Relaxed point defects in ZnSnGa2N4 (Cmc21)

Each is one defect in a periodic cell, named by the atoms that it adds and removes. Nearby atoms may have rearranged, and its site needn't be the most stable one. Unless it was free, the lattice is the bulk crystal's, which may come from another functional.

One N vacancy (Ga24N47Sn12Zn12, charge +1), loosely relaxed in r2SCAN:
95
Lattice="0 0 10.656 -9.7902 -5.687 0 9.7902 -5.687 0" pbc="T T T"
Zn 0 -9.479 0.048
Ga -1.622 -6.626 0.035
Ga 1.623 -6.626 0.034
N -8.178 -6.564 1.945
N -4.88 -6.572 1.941
N 4.88 -6.571 1.941
N 8.178 -6.564 1.945
N -1.612 -6.589 1.983
N 1.614 -6.589 1.981
N -3.262 -3.858 2.04
N 3.262 -3.858 2.04
N 0 -9.499 2.09
N -6.523 -3.848 2.074
N 0.001 -3.84 2.073
N 6.524 -3.848 2.073
Sn -6.53 -7.574 2.642
Zn -3.259 -7.557 2.62
Zn 3.26 -7.558 2.62
Sn 6.531 -7.574 2.641
Ga -8.177 -4.751 2.648
Ga -1.644 -4.767 2.635
Ga 1.645 -4.768 2.635
Ga 8.177 -4.751 2.648
Zn 0 -1.872 2.646
Ga -4.879 -4.764 2.652
Ga 4.879 -4.763 2.652
Sn 0.003 -7.559 2.915
N -8.155 -4.804 4.609
N -4.876 -4.801 4.608
N -1.644 -4.781 4.598
N 1.644 -4.783 4.598
N 4.877 -4.8 4.608
N 8.155 -4.803 4.609
N -6.531 -7.531 4.724
N -3.298 -7.526 4.681
N 3.299 -7.528 4.68
N 6.53 -7.531 4.724
N -0.001 -1.829 4.701
Ga -8.168 -6.628 5.326
Ga -4.914 -6.604 5.327
Ga 4.911 -6.603 5.327
Ga 8.166 -6.628 5.326
Ga -1.828 -6.512 5.348
Ga 1.817 -6.523 5.339
Sn -6.513 -3.8 5.335
Zn -3.28 -3.794 5.324
Sn 0.001 -3.785 5.339
Zn 3.279 -3.797 5.323
Sn 6.513 -3.799 5.335
Zn 0 -9.726 5.376
N -1.642 -6.579 7.25
N 1.64 -6.581 7.245
N -8.173 -6.571 7.274
N -4.879 -6.578 7.273
N 4.879 -6.576 7.273
N 8.172 -6.572 7.273
N -0.001 -9.538 7.351
N -3.259 -3.86 7.367
N 0 -3.852 7.409
N 3.259 -3.861 7.367
N -6.526 -3.844 7.406
N 6.526 -3.843 7.406
Sn -6.529 -7.579 7.999
Zn -3.273 -7.565 8.006
Sn 0 -7.58 7.996
Zn 3.272 -7.564 8.004
Sn 6.528 -7.578 7.999
Ga -8.165 -4.767 8.003
Ga -4.877 -4.767 7.993
Ga -1.646 -4.758 8.006
Ga 1.646 -4.76 8.003
Ga 4.878 -4.766 7.994
Ga 8.164 -4.768 8.004
Zn -0.001 -1.872 7.991
N -8.186 -4.789 9.947
N -4.882 -4.797 9.937
N -1.643 -4.817 9.95
N 1.644 -4.817 9.948
N 4.881 -4.797 9.937
N 8.186 -4.79 9.947
N -3.25 -7.51 10.042
N 3.251 -7.51 10.04
N 0 -1.829 10.028
N -6.528 -7.527 10.07
N 0 -7.536 10.051
N 6.528 -7.527 10.07
Ga -4.877 -6.606 10.649
Ga 4.877 -6.606 10.649
Zn -3.263 -3.819 10.647
Zn 3.262 -3.819 10.647
Ga -8.178 -6.605 10.652
Ga 8.178 -6.605 10.651
Sn -6.528 -3.794 10.654
Sn 0.001 -3.794 10.652
Sn 6.528 -3.795 10.654

One N vacancy (Ga24N47Sn12Zn12, charge +2, atomic moments summing to 0.6 μB), loosely relaxed in r2SCAN:
95
Lattice="0 0 10.656 -9.7902 -5.687 0 9.7902 -5.687 0" pbc="T T T"
N -8.176 -6.57 1.939
N -4.88 -6.57 1.94
N 4.885 -6.57 1.939
N 8.183 -6.571 1.939
N -1.639 -6.578 1.959
N 1.645 -6.578 1.959
N -3.262 -3.86 2.04
N 3.267 -3.86 2.039
N 0.004 -9.534 2.056
N -6.52 -3.847 2.072
N 0.003 -3.846 2.075
N 6.527 -3.846 2.072
Sn -6.528 -7.576 2.633
Zn -3.272 -7.563 2.618
Zn 3.278 -7.563 2.618
Sn 6.534 -7.575 2.633
Ga -8.159 -4.766 2.641
Ga -1.645 -4.758 2.63
Ga 1.65 -4.757 2.63
Ga 8.166 -4.766 2.641
Zn 0.004 -1.873 2.644
Sn 0.003 -7.572 2.704
Ga -4.878 -4.765 2.653
Ga 4.884 -4.764 2.652
N -8.15 -4.803 4.599
N -4.875 -4.802 4.61
N -1.636 -4.791 4.593
N 1.642 -4.79 4.594
N 4.882 -4.802 4.609
N 8.157 -4.804 4.599
N -6.538 -7.538 4.716
N -3.309 -7.528 4.675
N 3.315 -7.527 4.675
N 6.544 -7.537 4.716
N 0.004 -1.834 4.696
Ga -4.935 -6.605 5.327
Ga 4.942 -6.604 5.326
Sn -6.511 -3.8 5.337
Zn -3.285 -3.788 5.324
Sn 0.002 -3.785 5.345
Zn 3.29 -3.789 5.323
Sn 6.517 -3.801 5.337
Ga -1.618 -0.948 5.323
Ga 1.626 -0.948 5.323
Zn 0.004 -9.802 5.395
Ga -1.939 -6.457 5.403
Ga 1.944 -6.457 5.402
N -8.169 -6.57 7.268
N -4.88 -6.577 7.269
N -1.65 -6.572 7.268
N 1.655 -6.572 7.267
N 4.886 -6.578 7.269
N 8.177 -6.572 7.268
N 0.003 -9.541 7.351
N -3.256 -3.858 7.362
N 0.003 -3.85 7.409
N 3.262 -3.859 7.362
N -6.522 -3.843 7.404
N 6.529 -3.844 7.404
Sn -6.527 -7.578 8
Zn -3.284 -7.573 8.009
Sn 0.002 -7.58 7.978
Zn 3.289 -7.572 8.009
Sn 6.534 -7.576 8.001
Ga -8.155 -4.769 8.001
Ga -4.873 -4.767 7.993
Ga 4.879 -4.767 7.992
Ga 8.162 -4.77 8
Ga -1.644 -4.742 8.013
Ga 1.649 -4.742 8.014
Zn 0.005 -1.867 7.989
N -8.176 -4.79 9.944
N -4.876 -4.797 9.935
N 4.882 -4.797 9.934
N 8.184 -4.79 9.944
N -3.256 -7.512 10.038
N 0.002 -7.526 10.039
N 3.261 -7.511 10.037
N -1.643 -4.804 9.951
N 1.648 -4.804 9.951
N 0.004 -1.827 10.024
N -6.526 -7.526 10.069
N 6.532 -7.526 10.07
Zn 0.004 -9.484 10.642
Ga -8.175 -6.606 10.646
Ga -4.878 -6.604 10.648
Ga 4.884 -6.603 10.647
Ga 8.182 -6.607 10.646
Zn -3.265 -3.813 10.649
Zn 3.271 -3.813 10.648
Ga -1.636 -6.616 10.651
Ga 1.641 -6.617 10.651
Sn -6.519 -3.794 10.653
Sn 0.002 -3.785 10.654
Sn 6.526 -3.796 10.652
